Relaxed structures: Pm-3m SrTiO3(110) on Cmc21 Bi2SiO5(110)

2 cells of SrTiO3(110) on 1 of Bi2SiO5(110), with [1-10] along [001]; the film is strained by +3.1% and −3.8% in the plane and +0.5% along its normal. The learned potential PET-MAD placed the film on the substrate, for up to three pairs of terminations. DFT then relaxed up to 6 Å on each side of the interface, with the rest of the substrate held and the rest of the film rigid, and the same atoms of each slab alone.

The interface (16 Bi, 82 O, 8 Si, 14 Sr and 14 Ti atoms), relaxed in r2SCAN+rVV10:
134
Lattice="5.3101 0 0 0 8.0458 0 0 0 53.76" pbc="T T F"
Bi 4.846 4.346 6.865
O 3.321 5.763 7.354
O 3.7 2.759 7.455
O 3.202 0.245 8.486
O 0.659 3.653 8.47
Si 3.053 6.719 8.632
Bi 5.043 1.538 8.658
O 1.515 6.429 9.196
O 4.144 6.163 9.756
Bi 2.441 3.776 9.979
Si 0.353 6.205 10.37
O 4.101 2.148 10.468
O 1.429 2.044 10.658
O 0.705 4.795 11.049
O 0.42 7.441 11.392
Bi 2.646 0.336 11.54
Bi 5.302 2.786 12.216
O 3.047 3.943 12.287
O 4.106 1.097 13.1
O 1.451 1.062 13.197
O 3.047 6.556 13.231
Si 2.939 4.976 13.515
Bi 0.021 7.507 13.851
O 1.522 4.688 14.314
O 4.177 4.599 14.558
Bi 2.676 1.78 15.021
Si 0.284 4.311 15.357
O 0.392 2.731 15.641
O 4.106 0.179 15.674
O 1.451 0.144 15.772
O 0.392 5.344 16.585
Bi 2.676 6.473 16.716
Bi 0.021 0.957 17.298
O 3.047 2.085 17.428
O 4.106 7.285 18.241
O 1.451 7.25 18.339
O 3.047 4.699 18.372
Si 2.939 3.119 18.657
Bi 0.021 5.65 18.993
O 1.522 2.83 19.456
O 4.177 2.742 19.7
Bi 2.676 7.968 20.163
Si 0.284 2.453 20.499
O 0.392 0.874 20.783
O 4.106 6.368 20.816
O 1.451 6.332 20.914
O 0.384 3.472 21.742
Bi 2.705 4.702 21.912
Bi 0.02 7.189 22.429
O 3.065 0.265 22.477
O 4.187 5.461 23.338
O 1.53 5.468 23.634
O 3.119 2.765 23.711
Si 2.975 1.158 23.8
Bi 0.046 3.872 24.175
O 1.55 0.814 24.567
O 4.225 0.58 24.737
Bi 2.571 6.201 25.543
Si 0.296 0.592 25.662
O 4.104 4.547 25.859
O 0.56 7.181 26.299
O 1.523 4.545 26.443
Bi 2.886 2.89 26.453
O 0.197 1.835 26.66
O 3.381 7.421 27.891
Sr 5.077 5.569 28.144
O 3.676 3.492 28.302
Sr 4.937 1.498 29.099
O 2.18 1.497 29.334
Ti 2.365 7.638 29.349
O 2.195 5.516 29.408
Ti 2.325 3.714 29.574
O 0.608 7.464 30.212
O 0.564 3.527 30.265
O 3.38 7.614 30.843
O 3.288 3.566 31.046
O 5.043 1.477 31.929
Ti 5.034 7.659 31.891
Ti 5.027 3.695 31.97
Sr 2.385 1.538 32.116
O 5.022 5.527 32.075
Sr 2.382 5.673 32.095
O 1.155 3.538 33.225
O 1.109 7.579 33.242
O 3.768 7.571 33.434
O 3.842 3.503 33.518
O 2.38 1.543 34.743
Sr 5.035 1.543 34.743
Ti 2.38 3.554 34.743
O 2.38 5.566 34.743
Sr 5.035 5.566 34.743
Ti 2.38 7.577 34.743
O 1.053 3.554 36.129
O 3.708 3.554 36.129
O 1.053 7.577 36.129
O 3.708 7.577 36.129
Sr 2.38 1.543 37.516
O 5.035 1.543 37.516
Ti 5.035 3.554 37.516
Sr 2.38 5.566 37.516
O 5.035 5.566 37.516
Ti 5.035 7.577 37.516
O 1.053 3.554 38.903
O 3.708 3.554 38.903
O 1.053 7.577 38.903
O 3.708 7.577 38.903
O 2.38 1.543 40.29
Sr 5.035 1.543 40.29
Ti 2.38 3.554 40.29
O 2.38 5.566 40.29
Sr 5.035 5.566 40.29
Ti 2.38 7.577 40.29
O 1.053 3.554 41.677
O 3.708 3.554 41.677
O 1.053 7.577 41.677
O 3.708 7.577 41.677
Sr 2.397 1.542 43.004
Sr 2.397 5.564 43.004
O 5.037 1.545 43.062
Ti 5.074 3.548 43.082
O 5.037 5.568 43.062
Ti 5.074 7.571 43.082
O 3.477 3.555 44.246
O 3.477 7.578 44.246
O 0.809 3.553 44.623
O 0.809 7.576 44.623
Sr 5.029 1.547 45.823
Ti 2.561 3.567 45.794
Sr 5.029 5.57 45.823
Ti 2.561 7.59 45.794
O 2.239 1.538 45.875
O 2.239 5.561 45.875
O 3.936 3.551 46.87
O 3.936 7.574 46.87

The strained slab of Pm-3m SrTiO3(110) alone (42 O, 14 Sr and 14 Ti atoms), relaxed in r2SCAN+rVV10:
70
Lattice="5.3101 0 0 0 8.0458 0 0 0 32" pbc="T T F"
O 3.874 3.588 6.674
O 3.874 7.61 6.674
O 2.21 1.579 7.695
Sr 4.976 1.577 7.655
O 2.21 5.602 7.697
Sr 4.976 5.599 7.657
Ti 2.507 3.571 7.764
Ti 2.507 7.595 7.764
O 0.73 3.578 8.837
O 0.73 7.603 8.837
O 3.409 3.583 9.325
O 3.41 7.608 9.325
O 5.009 1.547 10.439
Ti 5.053 3.673 10.421
O 5.008 5.57 10.437
Ti 5.053 7.697 10.421
Sr 2.369 1.599 10.516
Sr 2.37 5.622 10.516
O 1.123 3.579 11.726
O 1.123 7.601 11.727
O 3.787 3.568 11.929
O 3.787 7.59 11.929
O 2.387 1.572 13.213
Sr 5.042 1.572 13.213
Ti 2.387 3.583 13.213
O 2.387 5.595 13.213
Sr 5.042 5.595 13.213
Ti 2.387 7.606 13.213
O 1.059 3.583 14.599
O 3.714 3.583 14.599
O 1.059 7.606 14.599
O 3.714 7.606 14.599
Sr 2.387 1.572 15.986
O 5.042 1.572 15.986
Ti 5.042 3.583 15.986
Sr 2.387 5.595 15.986
O 5.042 5.595 15.986
Ti 5.042 7.606 15.986
O 1.059 3.583 17.373
O 3.714 3.583 17.373
O 1.059 7.606 17.373
O 3.714 7.606 17.373
O 2.387 1.572 18.76
Sr 5.042 1.572 18.76
Ti 2.387 3.583 18.76
O 2.387 5.595 18.76
Sr 5.042 5.595 18.76
Ti 2.387 7.606 18.76
O 1.059 3.583 20.147
O 3.714 3.583 20.147
O 1.059 7.606 20.147
O 3.714 7.606 20.147
Sr 2.403 1.571 21.474
O 5.044 1.574 21.532
Sr 2.403 5.594 21.474
O 5.044 5.597 21.532
Ti 5.08 3.578 21.552
Ti 5.08 7.601 21.552
O 3.483 3.584 22.716
O 3.483 7.607 22.716
O 0.815 3.582 23.093
O 0.815 7.605 23.093
O 2.245 1.567 24.345
Sr 5.035 1.576 24.293
Ti 2.567 3.596 24.265
O 2.245 5.59 24.345
Sr 5.035 5.599 24.293
Ti 2.567 7.619 24.265
O 3.942 3.58 25.34
O 3.942 7.603 25.34
